Relaxed point defects in Zn2InSbN4 (Pmn21)

Each is one defect in a periodic cell, named by the atoms that it adds and removes. Nearby atoms may have rearranged, and its site needn't be the most stable one. Unless it was free, the lattice is the bulk crystal's, which may come from another functional.

One interstitial Sb atom (In8N32Sb9Zn16, charge +5), loosely relaxed in r2SCAN+rVV10:
65
Lattice="6.7695 5.7805 -5.4616 6.7695 -5.7805 -5.4616 -6.7695 5.7805 -5.4616" pbc="T T T"
N 6.809 4.891 -14.256
Zn 5.14 3.855 -13.742
Zn 8.506 3.966 -13.645
N 5.265 3.674 -11.724
N 8.607 3.788 -11.66
N 1.74 10.046 -11.712
N 9.984 0.757 -11.591
N 6.836 0.921 -11.631
N 3.531 0.976 -11.524
N 1.786 4.023 -11.506
N 3.317 6.433 -11.427
Zn 1.851 1.718 -10.959
Zn 5.229 1.838 -10.885
Zn 8.466 1.919 -10.919
Sb 3.724 4.479 -10.891
In 6.908 4.795 -10.881
Zn 1.2 8.519 -10.832
Sb 1.37 5.932 -10.672
In -0.148 3.376 -10.37
N 0.384 5.039 -9.082
N 1.565 7.576 -9.107
N 1.514 2.014 -8.956
N 10.181 -1.075 -8.888
N 3.415 -0.993 -8.889
N -1.579 1.969 -8.942
N 5.187 2.01 -8.87
N 8.415 2.016 -8.883
N 3.492 4.681 -8.931
N -1.598 7.729 -8.92
N 6.789 -0.886 -8.742
N 6.774 4.962 -8.74
Sb 6.796 1.038 -8.252
Zn 5.109 -1.872 -8.153
In 10.123 0.938 -8.187
In 3.389 1.061 -8.19
Zn 8.448 3.94 -8.243
In 3.427 6.749 -8.242
Zn 8.456 -1.867 -8.139
Sb -0.006 0.986 -8.108
Zn -2.065 3.688 -8.058
Zn 1.865 3.838 -8.122
Zn 5.179 3.886 -8.115
Sb -0.065 6.799 -8.121
N 6.739 -4.461 -6.186
N 4.962 -2.069 -6.158
N 6.837 1.263 -6.225
N 1.768 3.719 -6.166
N -0.069 1.048 -6.131
N -1.818 3.781 -6.137
N 5.023 3.838 -6.109
N 3.38 0.909 -6.049
Zn 4.721 -4.003 -5.59
Sb 3.441 -1.011 -5.484
Zn 5.025 1.915 -5.461
In 6.632 5.092 -5.469
Zn -1.776 1.89 -5.42
Zn 1.685 1.869 -5.426
In 0.017 4.663 -5.428
Sb 3.342 4.673 -5.429
Sb -3.328 4.867 -5.412
N 3.388 -1.001 -3.489
N -1.634 2.023 -3.431
N 1.621 2.041 -3.398
In 3.377 1.022 -2.764
Sb -0.002 1.113 -2.755

One interstitial Sb atom (In8N32Sb9Zn16, charge +3), loosely relaxed in r2SCAN+rVV10:
65
Lattice="6.7695 5.7805 -5.4616 6.7695 -5.7805 -5.4616 -6.7695 5.7805 -5.4616" pbc="T T T"
N 6.749 4.844 -14.227
Zn 8.443 3.808 -13.717
Zn 5.12 3.827 -13.562
In 3.384 7.004 -13.496
N 6.792 1.003 -11.66
N 8.566 3.802 -11.701
N 1.749 9.557 -11.679
N 3.386 0.831 -11.553
N 1.73 3.809 -11.466
N 5.036 3.811 -11.472
N 10.155 0.996 -11.428
N 3.384 6.754 -11.384
In 6.883 4.892 -11.086
Zn 1.709 1.792 -11.037
Zn 5.06 1.799 -11.031
Sb 3.382 4.818 -11.009
Zn 8.427 1.957 -10.944
Zn 1.649 7.706 -10.894
N 3.385 -1.227 -9.018
N 1.612 1.82 -8.992
N 5.153 1.832 -8.986
Zn 1.382 3.758 -9.023
Zn 5.369 3.779 -9.017
N -1.606 1.97 -8.925
N 8.375 1.972 -8.927
N 3.398 4.746 -8.933
N -0.113 4.92 -8.903
N 6.885 4.921 -8.902
N 1.609 7.691 -8.888
N 6.787 -0.93 -8.763
N -1.607 7.744 -8.839
N 10.154 -0.932 -8.522
Zn 5.096 -1.972 -8.253
In 3.384 0.717 -8.292
Sb -0.03 0.995 -8.234
Sb 6.795 1.004 -8.234
Zn -1.69 3.862 -8.233
Zn 8.459 3.862 -8.233
Sb 0.009 6.775 -8.186
Zn 8.416 -1.95 -8.101
In 3.385 6.795 -8.138
Sb 3.378 3.326 -7.292
N 6.745 -4.779 -6.203
N 4.973 -1.978 -6.237
N 0.031 1.141 -6.239
N 6.738 1.145 -6.24
N -1.75 3.776 -6.217
N 3.385 0.856 -6.071
N 1.947 3.915 -5.899
N 4.817 3.912 -5.902
In 6.654 -0.883 -5.627
Zn 5.113 -3.823 -5.482
Sb 3.385 -1.072 -5.464
Sb -3.386 4.686 -5.544
In -0.004 4.757 -5.482
In 6.771 4.756 -5.486
Zn -1.65 1.924 -5.435
Zn 1.689 1.874 -5.368
Zn 5.079 1.876 -5.368
Sb 3.382 5.05 -5.012
N 3.385 -1.096 -3.474
N -1.608 1.913 -3.429
N 1.61 1.967 -3.377
In 3.386 0.939 -2.775
Sb -0.006 0.997 -2.728

One interstitial Sb atom (In8N32Sb9Zn16, charge +4, atomic moments summing to 0.8 μB), loosely relaxed in r2SCAN+rVV10:
65
Lattice="6.7695 5.7805 -5.4616 6.7695 -5.7805 -5.4616 -6.7695 5.7805 -5.4616" pbc="T T T"
N 6.806 4.902 -14.25
Zn 5.136 3.867 -13.738
Zn 8.497 3.931 -13.614
N 5.257 3.681 -11.712
N 1.757 9.943 -11.685
N 9.973 0.763 -11.612
N 6.818 0.937 -11.605
N 8.62 3.81 -11.62
N 3.521 0.941 -11.53
N 1.825 3.905 -11.549
N 3.421 6.472 -11.525
Zn 1.877 1.775 -10.993
Zn 5.196 1.849 -10.886
Zn 8.459 1.929 -10.928
Sb 3.718 4.549 -10.917
In 6.907 4.796 -10.875
Zn 1.267 8.401 -10.771
Sb 1.287 5.836 -10.703
In -0.156 3.315 -10.345
N -1.561 1.994 -8.956
N 1.509 2.03 -8.962
N 0.241 4.997 -8.982
N 10.179 -1.064 -8.908
N 3.408 -0.989 -8.881
N 5.167 2.012 -8.879
N 8.407 2.017 -8.893
N 3.497 4.685 -8.941
N -1.615 7.74 -8.914
N 1.533 7.767 -8.907
N 6.788 -0.883 -8.743
N 6.784 4.954 -8.73
Sb 6.783 1.048 -8.263
In 3.373 6.761 -8.285
Zn 5.106 -1.872 -8.158
Zn 8.462 -1.872 -8.166
In 10.141 0.967 -8.222
In 3.375 1.062 -8.193
Zn 8.463 3.929 -8.229
Sb -0.005 0.988 -8.113
Zn -1.956 3.765 -8.069
Zn 1.844 3.868 -8.132
Zn 5.172 3.887 -8.123
Sb -0.071 6.83 -8.098
N 6.737 -4.497 -6.187
N 4.979 -2.063 -6.158
N 6.78 1.251 -6.244
N 1.78 3.725 -6.17
N -0.037 1.05 -6.136
N -1.799 3.788 -6.13
N 5.033 3.845 -6.115
N 3.384 0.911 -6.05
Zn 4.725 -4.018 -5.63
Sb 3.456 -1.005 -5.469
Zn 5.018 1.928 -5.461
In 6.68 5.047 -5.468
Zn -1.757 1.887 -5.444
Zn 1.694 1.873 -5.432
In 0.029 4.678 -5.431
Sb 3.355 4.685 -5.445
Sb -3.33 4.841 -5.405
N 3.399 -1.006 -3.474
N -1.648 2.018 -3.439
N 1.607 2.027 -3.409
In 3.37 1.02 -2.766
Sb -0.02 1.107 -2.755

One interstitial In atom (In9N32Sb8Zn16, charge +3), loosely relaxed in r2SCAN+rVV10:
65
Lattice="6.7695 5.7805 -5.4616 6.7695 -5.7805 -5.4616 -6.7695 5.7805 -5.4616" pbc="T T T"
N 6.788 4.898 -14.253
Zn 8.397 3.772 -13.692
Zn 5.085 3.91 -13.632
In 3.384 6.869 -13.593
N 8.561 3.832 -11.679
N 1.729 9.519 -11.718
N 6.749 1.045 -11.627
N 1.771 3.804 -11.595
N 4.997 3.804 -11.595
N 10.154 0.998 -11.497
N 3.385 0.815 -11.441
N 3.385 6.681 -11.444
In 6.797 4.805 -11.009
Zn 1.718 1.908 -10.922
Zn 5.05 1.907 -10.921
Zn 8.439 1.954 -10.944
Sb 3.384 4.756 -10.928
Zn 1.673 7.66 -10.923
N 3.384 -1.448 -9.091
N -1.582 1.961 -8.925
N 8.351 1.962 -8.926
N 3.383 4.688 -8.885
N -0.153 4.962 -8.859
N 6.918 4.961 -8.858
N 1.575 7.675 -8.905
N -1.639 7.801 -8.861
N 10.154 -0.971 -8.814
N 6.749 -0.882 -8.792
N 1.726 1.968 -8.826
N 5.043 1.968 -8.826
In 3.386 0.475 -8.502
Zn 1.441 4.073 -8.381
Zn 5.325 4.072 -8.371
Zn -1.723 3.852 -8.272
Zn 8.49 3.853 -8.273
Zn 5.14 -2.009 -8.231
Zn 8.452 -1.87 -8.172
Sb 0.018 1.036 -8.194
Sb 6.751 1.036 -8.195
In -3.385 6.79 -8.16
Sb -0.05 6.832 -8.164
In 3.384 6.8 -8.193
In 3.381 2.836 -7.37
N -1.73 3.738 -6.256
N 6.789 -4.736 -6.165
N 4.976 -1.948 -6.217
N 3.385 0.926 -6.191
N 0.015 1.066 -6.207
N 6.755 1.067 -6.208
N 1.859 3.864 -6.157
N 4.91 3.865 -6.16
Sb -3.385 4.608 -5.617
Zn 5.099 -3.826 -5.482
Sb 3.384 -1.001 -5.496
In 6.74 -0.975 -5.549
Zn -1.673 1.879 -5.461
In -0.025 4.776 -5.487
In 6.795 4.777 -5.485
Zn 1.618 1.889 -5.368
Zn 5.151 1.89 -5.371
Sb 3.385 4.945 -5.315
N 3.384 -1.004 -3.502
N -1.576 1.894 -3.443
N 1.638 2.02 -3.398
Sb 0.05 1.051 -2.702

N in place of one Zn atom (In8N33Sb8Zn15, charge +1), loosely relaxed in r2SCAN+rVV10:
64
Lattice="6.7695 5.7805 -5.4616 6.7695 -5.7805 -5.4616 -6.7695 5.7805 -5.4616" pbc="T T T"
N 6.779 4.902 -14.325
Zn 5.079 3.838 -13.718
Zn 8.472 3.856 -13.723
In 3.35 6.692 -13.6
N 6.832 1.02 -11.657
N 4.961 3.752 -11.68
N 8.553 3.798 -11.699
N 1.801 9.568 -11.686
N 3.499 0.832 -11.519
N 10.215 0.892 -11.511
N 3.333 6.53 -11.454
N 1.656 3.537 -11.227
N 0.233 1.762 -10.989
Zn 5.117 1.856 -10.97
Zn 8.493 1.917 -10.952
In 6.761 4.762 -11.042
Zn 1.697 7.69 -10.93
Sb 3.416 4.635 -10.803
N 1.201 2.382 -10.501
N 1.596 2.14 -9.143
N 3.395 -1.075 -8.968
N 10.121 -1.108 -8.913
N 8.415 1.923 -8.918
N -1.699 1.971 -8.855
N 5.205 1.962 -8.934
N 6.788 4.805 -8.934
N -1.596 7.73 -8.937
N 1.622 7.723 -8.908
N 6.784 -0.93 -8.757
N 3.435 4.712 -8.83
N -0.019 4.876 -8.761
In 3.426 0.98 -8.359
Zn 8.405 -2.036 -8.343
Sb -0.052 1.03 -8.293
Zn 8.467 3.848 -8.285
Zn 5.092 -1.972 -8.23
Sb 6.794 1.005 -8.22
Zn 5.165 3.848 -8.2
Zn -1.731 3.881 -8.19
In -3.381 6.773 -8.165
Sb 0.004 6.804 -8.193
In 3.43 6.798 -8.219
Zn 1.691 3.989 -8.142
N 0.042 1.041 -6.31
N 4.943 -1.917 -6.199
N 3.365 0.953 -6.178
N 6.785 1.055 -6.221
N -1.757 3.706 -6.163
N 1.795 3.804 -6.159
N 5.046 3.85 -6.161
In 6.845 4.88 -5.57
Sb 3.33 -0.95 -5.517
In 6.661 -0.918 -5.453
Zn -1.641 1.836 -5.45
Zn 1.687 1.894 -5.474
Zn 5.074 1.936 -5.51
Sb -3.35 4.732 -5.514
In -0.013 4.756 -5.481
Sb 3.412 4.753 -5.463
Zn 4.886 -3.712 -5.374
N 3.386 -1.029 -3.522
N -1.524 1.901 -3.422
N 1.589 1.872 -3.448
Sb 0.037 0.857 -2.612

N in place of one Zn atom (In8N33Sb8Zn15, charge +3), loosely relaxed in r2SCAN+rVV10:
64
Lattice="6.7695 5.7805 -5.4616 6.7695 -5.7805 -5.4616 -6.7695 5.7805 -5.4616" pbc="T T T"
N 6.764 4.867 -14.221
Zn 5.065 3.842 -13.661
Zn 8.474 3.858 -13.643
In 3.336 6.739 -13.61
N 6.849 1.024 -11.661
N 1.81 9.585 -11.655
N 4.992 3.783 -11.621
N 8.514 3.83 -11.615
N 3.527 0.86 -11.494
N 10.208 0.895 -11.512
N 3.329 6.531 -11.454
N 1.564 3.37 -11.399
Zn 5.158 1.87 -10.958
Zn 8.498 1.923 -10.936
In 6.765 4.807 -10.898
Zn 1.707 7.689 -10.919
In 0.083 10.493 -10.879
Sb 3.389 4.629 -10.829
N 1.141 2.25 -10.736
N 1.413 2.094 -9.386
N 10.137 -1.066 -8.9
N 3.353 -1.034 -8.947
N -1.68 1.974 -8.873
N 5.214 2.03 -8.92
N 8.398 1.985 -8.904
N 3.4 4.689 -8.859
N -1.579 7.753 -8.931
N 1.638 7.752 -8.898
N 6.758 -0.894 -8.768
N -0.02 4.886 -8.785
N 6.795 4.966 -8.67
Zn 8.415 -1.922 -8.368
In 3.444 1.008 -8.37
Zn 5.045 -1.88 -8.212
Sb -0.092 0.989 -8.246
Sb 6.794 1.036 -8.21
Zn -1.726 3.886 -8.194
Zn 8.504 3.884 -8.222
Zn 1.656 3.964 -8.198
Sb 0.022 6.821 -8.193
In 3.405 6.777 -8.208
Zn 5.131 3.884 -8.149
In -3.329 6.786 -8.137
N 0.033 1.064 -6.257
N 4.938 -1.95 -6.187
N 3.384 0.951 -6.187
N 6.794 1.057 -6.207
N -1.77 3.721 -6.164
N 1.798 3.815 -6.202
N 5.048 3.874 -6.135
N 7.063 -4.402 -5.907
Sb 3.337 -0.951 -5.497
In 6.626 -0.911 -5.454
Zn -1.683 1.867 -5.467
Zn 1.735 1.923 -5.531
Zn 5.071 1.934 -5.498
Sb -3.344 4.76 -5.496
In -0.013 4.765 -5.5
Sb 3.399 4.764 -5.453
Zn 4.922 -3.762 -5.392
N 3.392 -1 -3.502
N 1.683 1.978 -3.48
N -1.568 1.984 -3.399
Sb 0.086 1.126 -2.723

N in place of one Zn atom (In8N33Sb8Zn15, charge -1), loosely relaxed in r2SCAN+rVV10:
64
Lattice="6.7695 5.7805 -5.4616 6.7695 -5.7805 -5.4616 -6.7695 5.7805 -5.4616" pbc="T T T"
N 6.699 4.863 -14.19
Zn 5.043 3.861 -13.656
Zn 8.383 3.863 -13.679
N 6.823 1.039 -11.63
N 4.938 3.793 -11.602
N 8.531 3.772 -11.643
N 1.753 9.569 -11.639
N 1.756 3.823 -11.491
N 3.326 6.699 -11.514
N 10.125 0.873 -11.439
Zn 5.101 1.89 -10.91
Zn 8.472 1.902 -10.892
N 2.086 2.523 -10.876
In 6.758 4.734 -10.924
Zn 1.64 7.696 -10.916
In 0.002 10.592 -10.884
Sb 3.438 4.852 -10.838
N 2.183 2.529 -9.64
N 3.343 -1.09 -8.938
N 10.087 -1.094 -8.905
N -1.615 1.921 -8.861
N 8.365 1.943 -8.864
N 5.158 1.969 -8.874
N 3.468 4.855 -8.853
N -1.646 7.734 -8.909
N 1.568 7.726 -8.89
N 6.76 -0.915 -8.774
N 6.774 4.851 -8.769
N -0.04 4.882 -8.734
In 3.305 0.985 -8.374
Zn 8.416 -1.974 -8.171
Zn 5.068 -1.917 -8.204
Sb 6.751 1 -8.18
In 10.163 0.961 -8.214
Sb 0.107 1.056 -8.17
Zn -1.734 3.813 -8.19
Zn 8.457 3.856 -8.21
Zn 1.711 3.997 -8.238
In -3.426 6.751 -8.152
Sb -0.05 6.809 -8.159
Zn 5.108 3.865 -8.148
In 3.378 6.875 -8.115
N 6.629 -4.793 -6.193
N 4.952 -1.98 -6.172
N 3.323 0.901 -6.161
N 6.736 1.015 -6.178
N -1.756 3.669 -6.157
N 1.76 3.775 -6.219
N -2.997 6.43 -6.153
N -0.058 0.958 -6.138
N 4.982 3.79 -6.128
Sb 3.341 -1.008 -5.503
Zn 1.627 1.869 -5.472
Zn 5.011 1.891 -5.487
Sb -3.355 4.659 -5.489
Sb 3.36 4.723 -5.452
In -0.036 4.757 -5.501
Zn 5.071 -3.883 -5.418
In 6.673 -0.994 -5.414
Zn -1.689 1.838 -5.441
N 3.371 -1.056 -3.508
N 1.578 1.936 -3.418
N -1.615 1.978 -3.423
Sb -0.036 0.986 -2.681

N in place of one Zn atom (In8N33Sb8Zn15, charge -3), loosely relaxed in r2SCAN+rVV10:
64
Lattice="6.7695 5.7805 -5.4616 6.7695 -5.7805 -5.4616 -6.7695 5.7805 -5.4616" pbc="T T T"
N 6.817 4.915 -14.232
Zn 8.508 3.894 -13.651
Zn 5.11 3.899 -13.612
In 3.448 6.779 -13.597
N 6.763 1.097 -11.615
N 8.524 3.848 -11.614
N 5.019 3.877 -11.589
N 1.807 9.623 -11.594
N 3.534 0.887 -11.51
N 3.479 6.724 -11.451
N 9.958 0.955 -11.431
Zn 5.075 1.987 -10.91
Sb 3.274 4.732 -10.921
In 6.756 4.867 -10.917
Zn 1.799 7.704 -10.889
Zn 8.392 1.981 -10.85
In -0.009 4.799 -10.817
N 3.435 -1.021 -8.909
N 10.2 -1.022 -8.925
N -1.569 1.998 -8.898
N 5.233 2.012 -8.862
N 3.503 4.808 -8.877
N -1.549 7.768 -8.861
N 1.702 7.761 -8.852
N 6.802 -0.844 -8.794
N 8.426 1.987 -8.815
N 1.678 2.065 -8.786
N 6.881 4.901 -8.799
N 0.038 4.93 -8.684
Zn 8.499 -1.957 -8.38
In 3.42 1.05 -8.253
Zn 5.139 -1.891 -8.183
Sb 0.084 1.081 -8.236
Zn -1.661 3.887 -8.162
Zn 1.801 3.937 -8.18
Zn 5.172 3.947 -8.151
Zn 8.506 3.9 -8.177
In -3.361 6.812 -8.152
Sb 6.812 1.041 -8.144
In 3.569 6.811 -8.11
Sb 0.071 6.86 -8.141
N 7.794 -2.479 -6.514
N 5.771 6.255 -6.503
N 7.612 -3.647 -6.2
N 0.032 1.081 -6.234
N 4.97 -1.95 -6.135
N 3.423 0.868 -6.075
N 6.837 1.038 -6.136
N 4.957 3.652 -6.114
N -1.749 3.808 -6.145
N 1.803 3.866 -6.133
Zn 1.738 1.929 -5.557
In 6.741 4.734 -5.459
Sb -3.341 4.808 -5.452
In 0.014 4.828 -5.489
Sb 3.442 4.807 -5.486
Zn 5.011 -3.858 -5.449
Sb 3.368 -1.014 -5.443
Zn 5.073 1.832 -5.414
Zn -1.622 1.919 -5.426
N 1.694 1.931 -3.578
N 3.439 -1.029 -3.444
N -1.457 2.031 -3.436
Sb 0.107 1.021 -2.61

N in place of one Zn atom (In8N33Sb8Zn15, charge -5), loosely relaxed in r2SCAN+rVV10:
64
Lattice="6.7695 5.7805 -5.4616 6.7695 -5.7805 -5.4616 -6.7695 5.7805 -5.4616" pbc="T T T"
N 6.717 4.806 -14.178
Zn 5.033 3.842 -13.641
Zn 8.419 3.865 -13.632
In 3.374 6.594 -13.467
N 6.797 1.086 -11.676
N 4.881 3.773 -11.604
N 8.535 3.794 -11.586
N 1.778 9.54 -11.625
N 3.588 0.731 -11.483
N 10.109 0.921 -11.545
N 3.487 6.714 -11.27
Zn 5.089 1.888 -10.851
Zn 8.467 1.896 -10.867
In 0.136 4.626 -10.947
Sb 3.16 4.67 -10.923
In 6.678 4.751 -10.944
Zn 1.693 7.615 -10.93
In 0.007 10.507 -10.863
N 1.781 3.059 -10.668
N 1.757 2.412 -9.456
N 10.188 -1.118 -9.042
N 3.365 -1.129 -8.907
N 6.65 -0.952 -8.938
N -1.675 7.713 -8.876
N 1.581 7.741 -8.886
N -1.607 1.817 -8.824
N 5.268 1.858 -8.827
N 8.421 1.877 -8.839
N 3.468 4.78 -8.849
N 6.806 4.819 -8.78
N -0.022 4.878 -8.719
Zn 8.406 -1.989 -8.394
In 3.263 1.062 -8.391
In 3.408 6.801 -8.257
Zn 5.076 -1.922 -8.167
Sb 0.23 1.05 -8.207
Zn -1.692 3.737 -8.228
Zn 5.111 3.778 -8.22
Zn 8.467 3.783 -8.205
Sb -0.036 6.802 -8.211
Zn 1.742 3.923 -8.148
In -3.408 6.715 -8.085
Sb 6.876 0.839 -8.046
N 8.495 -0.718 -6.954
N 6.592 -4.886 -6.17
N -1.76 3.704 -6.192
N 4.997 3.773 -6.194
N 4.995 -1.992 -6.126
N 3.351 0.878 -6.1
N -0.011 0.979 -6.124
N 6.654 1.079 -6.056
N 1.777 3.787 -6.143
In -0.041 4.808 -5.585
Sb 3.384 -1.01 -5.46
Zn 1.67 1.85 -5.471
Zn 4.976 1.904 -5.464
Sb 3.417 4.779 -5.535
Zn 5.049 -3.916 -5.386
Zn -1.609 1.868 -5.399
Sb -3.351 4.66 -5.448
N 3.391 -1.097 -3.458
N 1.61 1.875 -3.403
N -1.549 1.977 -3.37
Sb -0.01 0.94 -2.643

N in place of one Zn atom (In8N33Sb8Zn15, charge +2, atomic moments summing to 0.7 μB), loosely relaxed in r2SCAN+rVV10:
64
Lattice="6.7695 5.7805 -5.4616 6.7695 -5.7805 -5.4616 -6.7695 5.7805 -5.4616" pbc="T T T"
N 6.769 4.892 -14.221
Zn 5.078 3.853 -13.674
Zn 8.471 3.862 -13.654
In 3.341 6.741 -13.602
N 6.852 1.021 -11.657
N 1.803 9.583 -11.656
N 4.992 3.779 -11.635
N 8.511 3.837 -11.622
N 3.528 0.853 -11.491
N 10.208 0.902 -11.52
N 1.543 3.44 -11.362
N 3.319 6.513 -11.446
Zn 5.161 1.874 -10.957
Zn 8.506 1.931 -10.937
In 6.753 4.81 -10.909
Zn 1.697 7.689 -10.922
In 0.097 10.578 -10.889
Sb 3.366 4.591 -10.844
N 1.173 2.241 -10.722
N 1.478 2.04 -9.344
N 3.368 -1.049 -8.951
N 10.137 -1.065 -8.901
N -1.69 1.978 -8.872
N 5.21 2.021 -8.922
N 8.396 1.973 -8.904
N 3.397 4.677 -8.868
N 1.635 7.747 -8.897
N -1.575 7.756 -8.935
N 6.766 -0.901 -8.767
N -0.023 4.882 -8.77
N 6.794 4.95 -8.697
In 3.399 1.024 -8.42
Zn 8.421 -1.934 -8.326
Zn 5.054 -1.898 -8.21
Sb -0.082 1.024 -8.246
Sb 6.785 1.031 -8.211
Zn -1.734 3.888 -8.2
Zn 1.658 3.928 -8.206
Zn 5.131 3.883 -8.157
Zn 8.495 3.879 -8.231
Sb 0.02 6.812 -8.19
In 3.408 6.761 -8.221
In -3.324 6.79 -8.136
N 4.927 -1.931 -6.187
N 3.379 0.967 -6.213
N 0.032 1.066 -6.25
N 6.785 1.057 -6.209
N -1.771 3.706 -6.162
N 1.802 3.814 -6.198
N 5.063 3.896 -6.132
N 6.994 -4.373 -5.885
Sb 3.333 -0.932 -5.511
In 6.638 -0.924 -5.451
Zn -1.685 1.844 -5.451
Zn 1.728 1.921 -5.512
Zn 5.075 1.949 -5.514
Sb -3.346 4.749 -5.496
In -0.011 4.758 -5.498
Sb 3.403 4.775 -5.456
Zn 4.949 -3.757 -5.407
N 3.384 -0.992 -3.511
N 1.684 1.971 -3.469
N -1.553 1.961 -3.389
Sb 0.101 1.102 -2.682

N in place of one Zn atom (In8N33Sb8Zn15, charge -2, atomic moments summing to 0.7 μB), loosely relaxed in r2SCAN+rVV10:
64
Lattice="6.7695 5.7805 -5.4616 6.7695 -5.7805 -5.4616 -6.7695 5.7805 -5.4616" pbc="T T T"
N 6.793 4.913 -14.218
Zn 8.49 3.899 -13.658
Zn 5.086 3.893 -13.613
In 3.434 6.776 -13.599
N 6.8 1.108 -11.622
N 8.546 3.834 -11.625
N 4.963 3.872 -11.594
N 1.817 9.627 -11.62
N 3.617 0.848 -11.522
N 10.058 0.94 -11.451
N 1.24 2.142 -11.478
N 3.461 6.754 -11.458
In 6.744 4.806 -10.968
Zn 5.098 1.991 -10.906
Zn 8.449 1.959 -10.871
Sb 3.265 4.789 -10.882
Zn 1.772 7.723 -10.914
In 0.019 10.535 -10.908
In -0.014 4.821 -10.836
N 3.42 -1.035 -8.914
N 10.163 -1.039 -8.911
N -1.584 1.99 -8.897
N 5.212 1.988 -8.864
N -1.591 7.769 -8.872
N 1.641 7.777 -8.879
N 6.789 -0.863 -8.779
N 8.418 1.972 -8.841
N 1.654 2.063 -8.757
N 3.488 4.815 -8.841
N 6.823 4.84 -8.833
N 0.031 4.925 -8.698
Zn 8.451 -1.96 -8.408
In 3.396 1.033 -8.26
Zn 5.115 -1.888 -8.18
Sb 6.802 1.037 -8.155
Sb 0.062 1.075 -8.212
Zn -1.67 3.884 -8.175
Zn 1.78 3.932 -8.155
Zn 5.128 3.898 -8.163
Zn 8.493 3.885 -8.194
Sb 0.028 6.858 -8.152
In -3.38 6.788 -8.14
In 3.454 6.835 -8.148
N 7.913 -2.539 -6.442
N 0.024 1.055 -6.206
N 6.82 1.053 -6.151
N -1.732 3.802 -6.158
N 4.982 -1.93 -6.143
N 3.415 0.897 -6.067
N 4.994 3.734 -6.122
N 1.797 3.853 -6.101
Zn 5.009 -3.827 -5.456
Zn -1.643 1.924 -5.468
Zn 1.721 1.912 -5.527
Sb -3.327 4.787 -5.458
In 0.004 4.841 -5.491
Sb 3.433 4.796 -5.466
Sb 3.371 -0.994 -5.449
Zn 5.072 1.882 -5.433
N 3.418 -1.034 -3.453
N 1.617 1.891 -3.498
N -1.563 2.027 -3.465
Sb -0.025 0.961 -2.763
N -0.629 0.699 -0.936

N in place of one Zn atom (In8N33Sb8Zn15, charge -4, atomic moments summing to 0.7 μB), loosely relaxed in r2SCAN+rVV10:
64
Lattice="6.7695 5.7805 -5.4616 6.7695 -5.7805 -5.4616 -6.7695 5.7805 -5.4616" pbc="T T T"
N 6.696 4.75 -14.2
Zn 5.01 3.819 -13.646
Zn 8.421 3.849 -13.646
In 3.365 6.599 -13.466
N 1.762 4.933 -12.309
N 6.791 1.084 -11.678
N 10.11 0.917 -11.555
N 4.91 3.766 -11.608
N 8.539 3.788 -11.599
N 1.783 9.523 -11.644
N 3.54 0.75 -11.473
N 3.511 6.697 -11.288
In 6.702 4.762 -10.963
Zn 5.081 1.88 -10.876
Zn 8.467 1.891 -10.877
In 0.12 4.607 -10.938
Sb 3.216 4.656 -10.915
Zn 1.705 7.598 -10.946
In 0.008 10.482 -10.891
N 1.77 3.018 -10.476
N 1.788 2.501 -9.244
N 10.172 -1.109 -9.025
N 3.367 -1.14 -8.918
N 6.673 -0.932 -8.894
N 5.235 1.89 -8.851
N 3.46 4.812 -8.864
N -1.688 7.704 -8.893
N 1.579 7.734 -8.906
N -1.622 1.821 -8.84
N 8.412 1.864 -8.843
N 6.799 4.824 -8.798
N -0.035 4.898 -8.736
Zn 8.41 -1.998 -8.38
In 3.288 1.024 -8.372
Sb 0.172 0.981 -8.258
In 3.42 6.839 -8.265
Zn 5.081 -1.925 -8.174
Zn -1.688 3.741 -8.227
Zn 5.099 3.806 -8.227
Zn 8.465 3.782 -8.222
Sb -0.044 6.817 -8.215
Sb 6.822 0.894 -8.079
Zn 1.729 4.098 -8.087
In -3.411 6.702 -8.093
N 6.612 -4.886 -6.165
N 0.015 0.993 -6.195
N -1.75 3.724 -6.192
N 4.983 3.768 -6.203
N 4.993 -2.001 -6.138
N 3.351 0.871 -6.119
N 6.666 1.058 -6.087
N 1.774 3.804 -6.123
Sb 3.385 -1.02 -5.469
Zn 1.681 1.86 -5.482
Zn 4.985 1.891 -5.478
Sb -3.36 4.662 -5.462
In -0.042 4.82 -5.548
Sb 3.421 4.785 -5.519
Zn 5.048 -3.919 -5.404
Zn -1.594 1.876 -5.427
N 3.393 -1.105 -3.467
N 1.612 1.872 -3.421
N -1.528 1.982 -3.395
Sb -0.002 0.941 -2.645
